Relaxed surfaces of Sc3B8Hf3NHg2Pb (P31m)

Miller indices refer to the conventional cell with roughly a = 5.5 Å, c = 27.6 Å. A slab's termination, or an adsorbate's site, needn't be the most stable one. Unless it was free, the lattice is the bulk crystal's, which may come from another functional.

A (20-21) slab (120 B, 45 Hf, 30 Hg, 15 N, 15 Pb and 45 Sc atoms), relaxed in r2SCAN with the first 111 atoms held:
270
Lattice="5.4823 0 0 2.7412 55.6893 0 0 0 28.131" pbc="T T F"
Sc 3.659 15.904 11.731
Sc 4.569 34.23 11.703
Hg 5.482 52.654 11.691
N 2.741 35.483 11.811
Hf 6.396 36.812 11.924
Sc 7.31 55.054 11.896
B 0.913 1.038 12.042
B 2.741 1.036 12.04
Pb 5.482 18.647 11.958
B 4.569 38.517 12.07
B 2.741 38.569 12.075
Hf 4.568 2.778 12.187
Hg 5.482 21.827 12.231
Hf 6.396 40.269 12.22
B 0.914 4.528 12.338
B 2.741 4.482 12.335
B 2.741 42.019 12.37
B 4.568 42.009 12.369
Sc 4.568 6.318 12.492
Hg 5.482 24.741 12.48
Sc 6.387 43.682 12.512
N 2.741 7.573 12.599
Hf 0.914 8.9 12.712
Sc 1.827 27.141 12.686
Hg 2.741 46.039 12.714
B 3.654 28.816 12.827
B 5.482 28.814 12.828
B 4.569 10.605 12.859
B 2.741 10.657 12.863
Hf 0.914 12.357 13.009
Hf 1.827 30.555 12.979
Hg 2.741 48.973 12.965
B 3.655 32.305 13.128
B 5.482 32.259 13.123
B 2.741 14.106 13.158
B 4.569 14.097 13.158
Pb 2.741 52.173 13.239
Sc 0.918 15.771 13.293
Sc 1.827 34.095 13.28
N 5.482 35.35 13.388
Pb 2.741 18.512 13.535
Hf 3.655 36.677 13.501
Sc 4.569 54.919 13.474
B 3.657 0.903 13.617
B 5.482 0.907 13.617
B 7.31 38.382 13.647
B 5.482 38.434 13.652
Hf 1.829 2.643 13.766
Hg 2.741 21.693 13.807
Hf 3.655 40.134 13.797
B 5.482 4.345 13.911
B 3.654 4.393 13.915
B 5.482 41.883 13.947
B 7.31 41.874 13.945
Sc 1.828 6.183 14.069
Hg 2.741 24.606 14.057
Sc 3.659 43.546 14.096
N 5.482 7.436 14.176
Hf 3.655 8.765 14.29
Sc 4.568 27.007 14.262
Pb 5.482 46.289 14.324
B 1.827 10.47 14.436
B 5.482 10.522 14.44
B 2.741 28.679 14.405
B 6.395 28.68 14.407
Hf 3.655 12.222 14.585
Hf 4.568 30.42 14.553
Hg 5.482 49.47 14.596
B 1.826 13.962 14.734
B 5.482 13.972 14.735
B 2.741 32.124 14.7
B 6.396 32.17 14.703
Hg 5.482 52.384 14.845
Sc 3.646 15.635 14.877
Sc 4.568 33.96 14.857
N 2.741 35.216 14.964
Hg 5.482 17.992 15.079
Hf 6.396 36.542 15.078
Sc 7.31 54.784 15.051
B 0.913 0.769 15.192
B 2.741 0.767 15.194
B 4.569 38.247 15.224
B 2.741 38.299 15.228
Hf 4.568 2.508 15.344
Hg 5.482 20.926 15.33
Hf 6.396 40 15.374
B 2.741 4.212 15.488
B 0.914 4.258 15.493
B 2.741 41.748 15.523
B 4.569 41.739 15.524
Sc 4.568 6.048 15.646
Pb 5.482 24.125 15.604
Sc 6.4 43.413 15.658
N 2.741 7.303 15.753
Sc 1.828 26.872 15.839
Hf 0.914 8.63 15.867
Pb 2.741 46.155 15.901
B 4.569 10.335 16.012
B 2.741 10.387 16.017
B 3.657 28.546 15.982
B 5.482 28.55 15.983
Hf 1.829 30.285 16.131
Hf 0.914 12.087 16.162
Hg 2.741 49.335 16.173
B 2.741 13.836 16.312
B 4.569 13.827 16.31
B 3.654 32.035 16.281
B 5.482 31.987 16.277
Sc 1.828 33.826 16.434
Hg 2.741 52.249 16.422
Sc 0.918 15.499 16.462
Hg 2.665 22.555 7.337
Hg 2.687 25.511 7.345
Sc 4.54 27.956 7.695
B 2.688 29.343 8.195
B 6.43 29.334 8.194
Hf 4.524 31.013 8.253
Sc 4.559 0.008 8.486
Sc 4.333 34.431 8.507
B 2.625 32.673 8.552
B 6.439 32.689 8.57
Pb 5.892 52.842 8.631
N 2.704 35.77 8.787
Hf 6.591 37.164 8.813
B 0.961 1.4 8.982
B 2.696 1.422 8.98
Hf 4.533 3.099 9.024
Hg 5.429 22.329 9.025
Hg 5.377 25.281 9.016
B 4.568 38.78 8.999
B 2.815 38.851 9.011
Hf 6.439 40.475 9.043
Sc 6.405 43.66 9.057
B 0.963 4.772 9.34
B 2.63 4.756 9.324
Sc 4.337 6.523 9.288
B 2.802 42.2 9.295
B 4.526 42.192 9.296
Pb 2.732 46.659 9.379
Sc 1.835 27.478 9.466
N 2.708 7.857 9.569
Hf 1.115 9.256 9.603
B 3.653 29.133 9.684
B 5.465 29.14 9.675
Hg 2.751 49.771 9.734
Hg 3.07 52.731 9.684
B 2.817 10.948 9.8
B 4.565 10.88 9.789
Hf 0.963 12.573 9.836
Sc 0.932 15.769 9.881
Hf 1.804 30.846 9.859
Hg 2.708 18.252 9.969
B 5.436 32.537 9.984
B 3.639 32.579 10.012
B 2.804 14.307 10.104
B 4.523 14.308 10.099
Sc 1.768 34.392 10.105
N 5.479 35.67 10.09
Hg 2.726 21.237 10.266
Hf 3.686 36.938 10.305
Sc 4.582 55.238 10.264
B 3.663 1.219 10.467
B 5.471 1.209 10.462
B 7.323 38.649 10.523
B 5.504 38.716 10.504
Hf 1.812 2.926 10.638
Hf 3.673 40.383 10.635
B 5.443 4.621 10.757
B 3.648 4.667 10.782
Pb 2.695 24.562 10.785
B 5.496 42.105 10.778
B 7.312 42.111 10.788
Sc 1.772 6.478 10.884
N 5.48 7.757 10.871
Sc 3.66 43.809 10.886
Pb 5.527 46.343 10.873
Hf 3.687 9.029 11.088
Sc 4.562 27.287 11.074
B 1.842 10.744 11.31
B 5.507 10.806 11.29
B 6.385 28.943 11.262
B 2.741 28.95 11.26
Hg 5.485 49.666 11.306
Hf 3.675 12.477 11.425
Hf 4.562 30.694 11.425
B 1.829 14.21 11.583
B 5.499 14.202 11.569
B 2.73 32.392 11.576
B 6.383 32.441 11.581
N 5.497 35.091 16.537
Hf 3.678 36.412 16.636
Sc 4.565 54.661 16.674
B 3.655 0.66 16.767
B 5.465 0.655 16.773
B 7.335 38.108 16.779
B 5.496 38.165 16.78
Hf 1.809 2.373 16.899
Pb 2.863 18.313 16.934
Hf 3.669 39.86 16.924
B 3.647 4.12 17.052
B 5.441 4.071 17.071
B 5.489 41.613 17.098
B 7.332 41.602 17.095
Sc 1.771 5.923 17.257
Hg 2.757 21.543 17.26
Sc 3.675 43.28 17.32
N 5.48 7.182 17.485
Hf 3.685 8.47 17.485
Hg 2.655 24.468 17.517
Sc 4.585 26.746 17.483
B 1.84 10.199 17.56
B 5.505 10.256 17.59
B 2.731 28.443 17.566
B 6.4 28.432 17.555
Hf 3.673 11.92 17.74
Hf 4.554 30.154 17.694
Hg 5.524 45.689 17.667
B 6.39 31.898 17.838
Hg 5.552 48.651 17.761
B 1.825 13.648 17.891
B 5.495 13.638 17.902
B 2.703 31.853 17.86
Pb 5.603 51.883 17.926
Sc 4.518 33.704 18.04
Sc 3.651 15.332 18.108
B 0.949 0.574 18.263
B 2.689 0.584 18.265
N 2.75 34.961 18.263
Hf 6.443 36.249 18.26
B 4.601 37.97 18.33
B 2.781 38.033 18.359
Hf 4.533 2.249 18.509
B 0.964 3.977 18.486
B 2.628 3.957 18.501
Hf 6.428 39.687 18.511
Sc 7.287 54.782 18.475
Pb 5.662 17.793 18.66
B 2.768 41.401 18.685
B 4.585 41.401 18.68
Sc 4.335 5.693 18.838
N 2.709 7.055 18.786
Hg 5.519 21.174 18.935
Sc 6.424 43.084 18.87
Hf 1.113 8.438 18.986
B 2.816 10.135 19.081
B 4.562 10.067 19.082
Hg 5.442 24.242 19.095
B 3.694 28.358 19.057
B 5.436 28.367 19.058
Hf 0.957 11.733 19.328
Sc 1.802 26.898 19.281
Hf 1.79 30.031 19.296
B 5.374 31.74 19.29
B 3.709 31.761 19.273
B 2.795 13.472 19.369
B 4.524 13.46 19.371
Pb 2.761 45.643 19.448
Sc 7.082 33.473 19.624
N 5.461 34.841 19.563
Hf 3.861 36.218 19.765
Sc 0.91 14.847 19.889
B 7.328 37.836 19.857
B 5.574 37.908 19.856
Hf 3.712 39.491 20.107
B 5.559 41.22 20.163
B 7.277 41.209 20.154
Hg 2.817 20.14 20.308
Hg 2.908 17.118 20.429
Sc 3.655 42.614 20.679
Pb 5.445 45.292 20.901

A (10-11) slab (72 B, 27 Hf, 18 Hg, 9 N, 9 Pb and 27 Sc atoms), relaxed in r2SCAN with the first 78 atoms held:
162
Lattice="5.4823 0 0 2.7412 28.1466 0 0 0 30.2646" pbc="T T F"
Sc 1.827 5.85 11.798
Sc 6.387 15.467 11.838
Hg 5.482 24.476 11.774
N 5.482 7.092 12.01
Hf 3.655 8.404 12.235
Hg 2.741 17.799 12.237
Sc 7.31 26.85 12.18
B 0.913 0.36 12.465
B 2.741 0.358 12.463
B 1.827 10.091 12.523
B 5.482 10.142 12.532
Hg 2.741 20.702 12.734
Hf 4.568 2.081 12.757
Hf 3.655 11.824 12.82
B 2.741 3.767 13.047
B 0.914 3.812 13.054
B 1.828 13.545 13.114
B 5.482 13.554 13.116
Pb 2.741 23.867 13.275
Sc 4.568 5.583 13.357
Sc 3.659 15.199 13.405
N 2.741 6.825 13.57
Sc 4.569 26.583 13.74
Hf 0.914 8.137 13.794
Pb 5.482 17.913 13.862
B 3.657 0.093 14.024
B 5.482 0.097 14.024
B 4.569 9.824 14.083
B 2.741 9.875 14.092
Hf 1.829 1.813 14.318
Hf 6.396 11.557 14.38
Hg 5.482 21.059 14.4
B 3.654 3.545 14.614
B 5.482 3.498 14.606
B 2.741 13.287 14.676
B 4.569 13.278 14.675
Sc 1.828 5.316 14.917
Hg 5.482 23.942 14.894
Sc 6.4 14.935 14.95
N 5.482 6.556 15.13
Sc 7.31 26.316 15.3
Hf 3.655 7.87 15.354
Pb 2.741 17.646 15.422
B 1.827 9.557 15.643
B 3.654 27.973 15.582
B 5.482 27.971 15.583
B 5.482 9.609 15.652
Hf 4.568 1.546 15.879
Hf 3.655 11.29 15.94
Hg 2.741 20.792 15.96
B 2.741 3.233 16.166
B 0.914 3.278 16.175
B 1.826 13.011 16.234
B 5.482 13.021 16.236
Sc 4.568 5.049 16.477
Sc 3.646 14.666 16.518
Hg 2.741 23.675 16.454
N 2.741 6.291 16.69
Hf 0.914 7.603 16.915
Hg 5.482 16.998 16.917
Sc 4.568 26.049 16.86
B 2.741 27.704 17.143
B 6.395 27.705 17.145
B 2.741 9.342 17.212
B 4.569 9.29 17.203
Hf 1.827 1.28 17.436
Hg 5.482 19.901 17.413
Hf 6.396 11.023 17.5
B 3.655 3.011 17.734
B 5.482 2.966 17.726
B 4.569 12.744 17.793
B 2.741 12.753 17.796
Sc 1.827 4.782 18.037
Pb 5.482 23.066 17.955
Sc 6.4 14.398 18.085
N 5.482 6.024 18.25
Sc 7.31 25.782 18.42
Hf 3.655 7.336 18.474
Sc 4.571 28.116 7.26
B 3.698 1.273 7.894
B 5.424 1.266 7.894
Hf 1.788 2.967 8.097
Pb 4.971 25.197 8.151
B 3.693 4.577 8.54
B 5.368 4.563 8.523
Sc 1.593 6.326 8.631
N 5.445 7.634 9.018
Sc 7.301 27.435 8.996
Hf 3.848 9.027 9.162
Pb 2.676 19.029 9.226
B 2.724 0.981 9.35
B 0.908 0.969 9.356
B 1.83 10.618 9.486
B 5.552 10.689 9.504
Hg 2.701 22.006 9.623
Hf 4.548 2.64 9.682
Hf 3.696 12.308 9.675
B 2.698 4.316 9.95
B 0.899 4.355 9.979
Sc 3.646 15.524 9.976
Hg 2.583 24.796 10.012
B 1.773 14.011 10.092
B 5.545 14.018 10.082
Sc 4.51 6.15 10.215
N 2.738 7.423 10.312
Pb 5.414 18.16 10.438
Hf 0.944 8.672 10.624
Sc 4.558 27.132 10.557
B 3.641 0.625 10.908
B 5.482 0.62 10.905
B 2.764 10.425 10.981
B 4.582 10.359 10.994
Hg 5.445 21.526 11.115
Hf 1.82 2.354 11.225
Hf 6.412 12.077 11.251
B 5.472 4.029 11.519
B 3.641 4.079 11.528
B 2.756 13.787 11.541
B 4.566 13.786 11.548
B 1.845 9.016 18.742
B 5.488 9.074 18.746
B 3.663 27.462 18.707
B 5.47 27.47 18.715
Pb 2.822 17.058 18.769
Hf 4.557 1.011 18.976
Hf 3.661 10.747 19.033
B 0.91 2.74 19.275
B 2.703 2.691 19.289
Hg 2.797 20.299 19.311
B 1.846 12.473 19.351
B 5.486 12.473 19.354
Sc 4.514 4.518 19.635
Sc 3.676 14.095 19.691
Hg 2.659 23.283 19.846
N 2.743 5.75 19.955
Hf 0.949 7.035 20.069
B 2.693 27.236 20.173
B 6.45 27.238 20.173
B 2.771 8.806 20.312
B 4.594 8.752 20.278
Sc 4.586 25.72 20.322
Pb 5.593 16.719 20.451
Hf 1.797 0.755 20.568
Hf 6.418 10.444 20.612
B 5.375 2.446 20.708
B 3.706 2.467 20.694
B 2.76 12.138 20.916
B 4.579 12.143 20.91
Hg 5.569 19.943 21.048
Sc 1.597 4.158 21.188
N 5.455 5.519 21.244
Sc 6.407 13.778 21.247
Hg 5.351 22.922 21.398
Hf 3.855 6.888 21.568
B 1.838 8.478 21.791
B 5.562 8.553 21.791
Hg 2.931 15.849 22.061
Hf 3.706 10.115 22.173
Hg 2.865 18.78 22.219
B 1.793 11.825 22.382
B 5.543 11.84 22.387
Sc 3.649 13.096 22.99

A (20-21) slab (120 B, 45 Hf, 30 Hg, 15 N, 15 Pb and 45 Sc atoms), relaxed in r2SCAN with the first 104 atoms held:
270
Lattice="5.4823 0 0 2.7412 55.6893 0 0 0 27.8889" pbc="T T F"
Sc 3.659 15.904 11.731
Sc 4.569 34.23 11.703
Hg 5.482 52.654 11.691
N 2.741 35.483 11.811
Hf 6.396 36.812 11.924
Sc 7.31 55.054 11.896
B 0.913 1.038 12.042
B 2.741 1.036 12.04
Pb 5.482 18.647 11.958
B 4.569 38.517 12.07
B 2.741 38.569 12.075
Hf 4.568 2.778 12.187
Hg 5.482 21.827 12.231
Hf 6.396 40.269 12.22
B 0.914 4.528 12.338
B 2.741 4.482 12.335
B 2.741 42.019 12.37
B 4.568 42.009 12.369
Sc 4.568 6.318 12.492
Hg 5.482 24.741 12.48
Sc 6.387 43.682 12.512
N 2.741 7.573 12.599
Hf 0.914 8.9 12.712
Sc 1.827 27.141 12.686
Hg 2.741 46.039 12.714
B 3.654 28.816 12.827
B 5.482 28.814 12.828
B 4.569 10.605 12.859
B 2.741 10.657 12.863
Hf 0.914 12.357 13.009
Hf 1.827 30.555 12.979
Hg 2.741 48.973 12.965
B 3.655 32.305 13.128
B 5.482 32.259 13.123
B 2.741 14.106 13.158
B 4.569 14.097 13.158
Pb 2.741 52.173 13.239
Sc 0.918 15.771 13.293
Sc 1.827 34.095 13.28
N 5.482 35.35 13.388
Pb 2.741 18.512 13.535
Hf 3.655 36.677 13.501
Sc 4.569 54.919 13.474
B 3.657 0.903 13.617
B 5.482 0.907 13.617
B 7.31 38.382 13.647
B 5.482 38.434 13.652
Hf 1.829 2.643 13.766
Hg 2.741 21.693 13.807
Hf 3.655 40.134 13.797
B 5.482 4.345 13.911
B 3.654 4.393 13.915
B 5.482 41.883 13.947
B 7.31 41.874 13.945
Sc 1.828 6.183 14.069
Hg 2.741 24.606 14.057
Sc 3.659 43.546 14.096
N 5.482 7.436 14.176
Hf 3.655 8.765 14.29
Sc 4.568 27.007 14.262
Pb 5.482 46.289 14.324
B 1.827 10.47 14.436
B 5.482 10.522 14.44
B 2.741 28.679 14.405
B 6.395 28.68 14.407
Hf 3.655 12.222 14.585
Hf 4.568 30.42 14.553
Hg 5.482 49.47 14.596
B 1.826 13.962 14.734
B 5.482 13.972 14.735
B 2.741 32.124 14.7
B 6.396 32.17 14.703
Hg 5.482 52.384 14.845
Sc 3.646 15.635 14.877
Sc 4.568 33.96 14.857
N 2.741 35.216 14.964
Hg 5.482 17.992 15.079
Hf 6.396 36.542 15.078
Sc 7.31 54.784 15.051
B 0.913 0.769 15.192
B 2.741 0.767 15.194
B 4.569 38.247 15.224
B 2.741 38.299 15.228
Hf 4.568 2.508 15.344
Hg 5.482 20.926 15.33
Hf 6.396 40 15.374
B 2.741 4.212 15.488
B 0.914 4.258 15.493
B 2.741 41.748 15.523
B 4.569 41.739 15.524
Sc 4.568 6.048 15.646
Pb 5.482 24.125 15.604
Sc 6.4 43.413 15.658
N 2.741 7.303 15.753
Sc 1.828 26.872 15.839
Hf 0.914 8.63 15.867
Pb 2.741 46.155 15.901
B 4.569 10.335 16.012
B 2.741 10.387 16.017
B 3.657 28.546 15.982
B 5.482 28.55 15.983
Hf 1.829 30.285 16.131
Hf 0.914 12.087 16.162
Hg 2.741 49.335 16.173
Hg 2.628 22.553 7.289
Hg 2.624 25.534 7.279
Sc 4.554 27.95 7.692
B 2.69 29.342 8.197
B 6.432 29.339 8.194
Hf 4.529 31.02 8.251
Sc 4.605 0.016 8.526
Sc 4.334 34.434 8.506
B 2.626 32.674 8.552
B 6.438 32.691 8.567
N 2.703 35.772 8.786
Hf 6.591 37.168 8.813
Pb 5.502 19.423 8.905
B 0.958 1.374 8.978
B 2.701 1.356 8.982
Hf 4.534 3.076 9.031
Hg 5.399 22.455 8.977
Hg 5.319 25.292 8.989
B 4.567 38.783 8.997
B 2.815 38.855 9.011
Hf 6.439 40.478 9.045
Sc 6.409 43.656 9.053
B 2.633 4.744 9.322
B 0.966 4.76 9.338
Sc 4.336 6.516 9.288
B 2.805 42.209 9.298
B 4.527 42.198 9.293
Pb 2.757 46.868 9.389
Sc 1.831 27.475 9.452
N 2.707 7.855 9.568
Hf 1.114 9.255 9.603
B 3.653 29.138 9.683
B 5.467 29.151 9.676
Hg 2.75 50.045 9.72
B 2.815 10.95 9.799
B 4.563 10.881 9.791
Hf 0.962 12.58 9.837
Hg 8.037 52.942 9.84
Sc 0.916 15.811 9.877
Hg 2.782 18.2 9.888
Hf 1.807 30.848 9.86
B 5.439 32.539 9.985
B 3.64 32.58 10.011
B 2.803 14.32 10.102
B 4.519 14.311 10.104
Sc 1.769 34.394 10.104
N 5.479 35.67 10.09
Hg 2.712 21.272 10.317
Hf 3.686 36.939 10.304
Sc 4.549 55.221 10.298
B 3.66 1.198 10.473
B 5.47 1.213 10.47
B 5.503 38.717 10.504
B 7.323 38.65 10.523
Hf 1.817 2.912 10.628
Hf 3.672 40.387 10.635
Pb 2.644 24.523 10.74
B 5.445 4.62 10.752
B 3.649 4.664 10.781
B 5.495 42.108 10.778
B 7.313 42.115 10.788
Pb 5.57 46.316 10.796
Sc 1.772 6.474 10.88
N 5.481 7.758 10.87
Sc 3.658 43.825 10.884
Hf 3.686 9.028 11.086
Sc 4.568 27.289 11.06
B 1.841 10.743 11.31
B 5.507 10.808 11.289
B 2.742 28.946 11.258
B 6.386 28.947 11.259
Hg 5.478 49.685 11.257
Hf 3.674 12.48 11.424
Hf 4.562 30.696 11.425
B 1.827 14.208 11.578
B 5.501 14.207 11.568
B 2.731 32.391 11.576
B 6.383 32.442 11.58
B 2.736 13.841 16.318
B 4.577 13.834 16.316
B 3.643 32.035 16.257
B 5.473 31.987 16.253
Sc 1.815 33.819 16.438
Sc 0.91 15.509 16.514
N 5.492 35.093 16.539
Hf 3.673 36.414 16.637
Sc 4.575 54.67 16.677
B 3.66 0.663 16.77
B 5.468 0.659 16.776
B 7.331 38.111 16.781
B 5.493 38.17 16.781
Hg 2.85 52.263 16.777
Hf 1.811 2.377 16.898
Pb 2.876 18.291 16.944
Hf 3.662 39.859 16.92
B 3.648 4.122 17.052
B 5.442 4.074 17.071
B 5.487 41.621 17.096
B 7.326 41.605 17.093
Sc 1.772 5.924 17.255
Hg 2.852 21.356 17.269
Sc 3.667 43.275 17.291
Hg 2.606 24.538 17.444
N 5.481 7.182 17.483
Hf 3.686 8.469 17.484
Sc 4.583 26.745 17.484
B 1.842 10.196 17.56
B 5.506 10.255 17.589
B 2.73 28.449 17.566
B 6.401 28.438 17.557
Hf 3.673 11.915 17.736
Hf 4.552 30.157 17.687
B 2.699 31.855 17.849
B 6.383 31.9 17.829
Hg 5.579 45.721 17.752
Hg 5.609 48.653 17.825
B 1.827 13.645 17.903
B 5.493 13.637 17.911
Sc 4.511 33.706 18.038
Pb 5.655 51.856 17.961
Sc 3.65 15.317 18.122
B 0.954 0.583 18.267
B 2.692 0.594 18.268
N 2.744 34.963 18.266
Hf 6.437 36.253 18.263
B 4.593 37.975 18.331
B 2.773 38.034 18.36
Hf 4.535 2.257 18.512
B 0.965 3.978 18.486
B 2.63 3.957 18.502
Hf 6.419 39.696 18.52
Sc 7.297 54.796 18.49
B 2.76 41.394 18.673
B 4.577 41.408 18.666
Sc 4.336 5.694 18.838
N 2.709 7.055 18.785
Pb 5.646 17.827 18.764
Sc 6.415 43.099 18.861
Hf 1.112 8.437 18.987
B 2.818 10.131 19.081
B 4.565 10.059 19.08
B 3.697 28.362 19.051
B 5.437 28.367 19.055
Hg 5.658 20.996 19.239
Hf 0.956 11.724 19.332
Hg 5.463 24.357 19.313
Sc 1.819 26.885 19.291
Hf 1.792 30.037 19.292
B 5.369 31.742 19.282
B 3.702 31.76 19.266
B 2.795 13.44 19.38
B 4.523 13.436 19.383
Pb 3.042 45.523 19.404
Sc 7.076 33.474 19.619
N 5.453 34.842 19.563
Hf 3.858 36.221 19.765
Sc 0.908 14.816 19.914
B 7.32 37.847 19.862
B 5.565 37.917 19.857
Pb 2.797 22.84 19.951
Hf 3.704 39.502 20.102
B 5.545 41.268 20.149
B 7.272 41.24 20.154
Hg 2.888 17.027 20.431
Sc 3.632 42.602 20.636
Hg 3.065 19.846 20.756

A (10-11) slab (72 B, 27 Hf, 18 Hg, 9 N, 9 Pb and 27 Sc atoms), relaxed in r2SCAN with the first 77 atoms held:
162
Lattice="5.4823 0 0 2.7412 28.1466 0 0 0 30.2495" pbc="T T F"
Sc 1.827 6.384 11.797
Sc 6.4 16 11.845
N 5.482 7.626 12.01
Hf 3.655 8.938 12.234
Sc 7.31 27.384 12.18
Pb 2.741 18.714 12.302
B 0.916 0.894 12.463
B 2.741 0.898 12.464
B 1.827 10.625 12.523
B 5.482 10.676 12.532
Hf 4.57 2.614 12.758
Hf 3.655 12.358 12.819
Hg 2.741 21.86 12.84
B 2.741 4.299 13.046
B 0.913 4.346 13.054
B 1.828 14.079 13.115
B 5.482 14.088 13.116
Hg 2.741 24.743 13.333
Sc 4.569 6.117 13.357
Sc 3.659 15.735 13.39
N 2.741 7.357 13.569
Sc 4.568 27.117 13.74
Hf 0.913 8.671 13.794
Pb 5.482 18.447 13.862
B 3.654 0.627 14.021
B 5.482 0.625 14.023
B 2.741 10.409 14.092
B 4.569 10.358 14.083
Hf 1.827 2.347 14.319
Hf 6.396 12.091 14.379
Hg 5.482 21.593 14.4
B 5.482 4.034 14.606
B 3.655 4.079 14.614
B 2.741 13.822 14.676
B 4.568 13.812 14.674
Sc 1.827 5.85 14.917
Hg 5.482 24.476 14.893
Sc 6.387 15.467 14.957
N 5.482 7.092 15.129
Sc 7.31 26.85 15.299
Hf 3.655 8.404 15.354
Hg 2.741 17.799 15.356
B 0.913 0.36 15.585
B 2.741 0.358 15.583
B 1.827 10.091 15.643
B 5.482 10.142 15.652
Hf 4.568 2.081 15.876
Hf 3.655 11.824 15.939
Hg 2.741 20.702 15.853
B 0.914 3.812 16.173
B 2.741 3.767 16.166
B 1.828 13.545 16.233
B 5.482 13.554 16.235
Pb 2.741 23.867 16.395
Sc 4.568 5.583 16.477
Sc 3.659 15.199 16.525
N 2.741 6.825 16.689
Hf 0.914 8.137 16.914
Sc 4.569 26.583 16.86
Pb 5.482 17.913 16.981
B 3.657 0.093 17.143
B 5.482 0.097 17.144
B 4.569 9.824 17.203
B 2.741 9.875 17.212
Hf 1.829 1.813 17.437
Hf 6.396 11.557 17.499
Hg 5.482 21.059 17.52
B 3.654 3.545 17.734
B 5.482 3.498 17.726
B 2.741 13.287 17.795
B 4.569 13.278 17.795
Sc 1.828 5.316 18.037
Hg 5.482 23.942 18.013
Sc 6.4 14.935 18.07
N 5.482 6.556 18.249
Sc 7.31 26.316 18.42
Hf 3.655 7.87 18.474
Sc 1.837 0.527 7.269
B 3.69 1.811 7.878
B 5.425 1.797 7.88
Hg 5.371 23.051 8.009
Hf 1.784 3.482 8.098
Hg 5.199 25.932 8.262
B 3.696 5.113 8.544
B 5.364 5.096 8.528
Sc 1.594 6.855 8.634
N 5.445 8.169 9.02
Sc 7.287 27.993 9.021
Hf 3.85 9.559 9.162
B 2.721 1.493 9.349
Pb 2.717 19.485 9.258
B 0.905 1.486 9.353
B 1.827 11.152 9.486
B 5.553 11.223 9.503
Hg 2.643 22.51 9.573
Hf 4.547 3.166 9.675
Hf 3.699 12.842 9.675
B 2.695 4.849 9.946
B 0.898 4.89 9.977
Sc 3.641 16.049 9.968
Hg 2.654 25.333 10
B 1.773 14.543 10.088
B 5.543 14.552 10.086
Sc 4.51 6.684 10.216
Hg 5.497 18.406 10.153
N 2.739 7.959 10.312
Hf 0.944 9.204 10.625
Sc 4.556 27.68 10.57
B 3.64 1.158 10.914
B 5.479 1.159 10.909
Hg 5.432 21.447 10.914
B 4.582 10.893 10.993
B 2.764 10.96 10.98
Hf 1.818 2.886 11.219
Hf 6.412 12.611 11.252
B 3.642 4.612 11.526
B 5.47 4.565 11.518
B 2.756 14.32 11.539
B 4.567 14.322 11.548
Pb 5.438 24.697 11.507
B 1.845 9.551 18.742
B 5.489 9.609 18.746
B 3.66 27.99 18.7
B 5.468 27.995 18.708
Pb 2.745 17.631 18.93
Hf 4.555 1.543 18.978
Hf 3.662 11.278 19.031
B 2.702 3.224 19.292
B 0.909 3.271 19.275
B 1.846 13.004 19.351
B 5.489 13.014 19.355
Hg 2.834 20.831 19.384
Sc 4.514 5.051 19.632
Sc 3.673 14.625 19.707
N 2.743 6.285 19.956
Hg 2.809 23.813 19.988
Hf 0.949 7.568 20.067
B 6.449 27.77 20.169
B 8.172 27.774 20.172
B 2.77 9.336 20.311
B 4.592 9.282 20.277
Sc 4.567 26.252 20.26
Hg 5.585 16.962 20.385
Hf 1.791 1.276 20.562
Hf 6.42 10.975 20.608
B 3.707 3.006 20.691
B 5.372 2.985 20.707
Hg 5.615 19.796 20.701
B 2.764 12.648 20.915
B 4.582 12.661 20.907
Pb 5.602 22.811 20.91
Sc 1.597 4.688 21.186
N 5.455 6.053 21.245
Sc 6.427 14.324 21.252
Hf 3.855 7.415 21.564
B 1.836 9.017 21.79
B 5.562 9.089 21.792
Pb 3.144 16.65 22.119
Hf 3.705 10.644 22.174
B 1.794 12.359 22.375
B 5.55 12.386 22.374
Sc 3.645 13.664 22.989
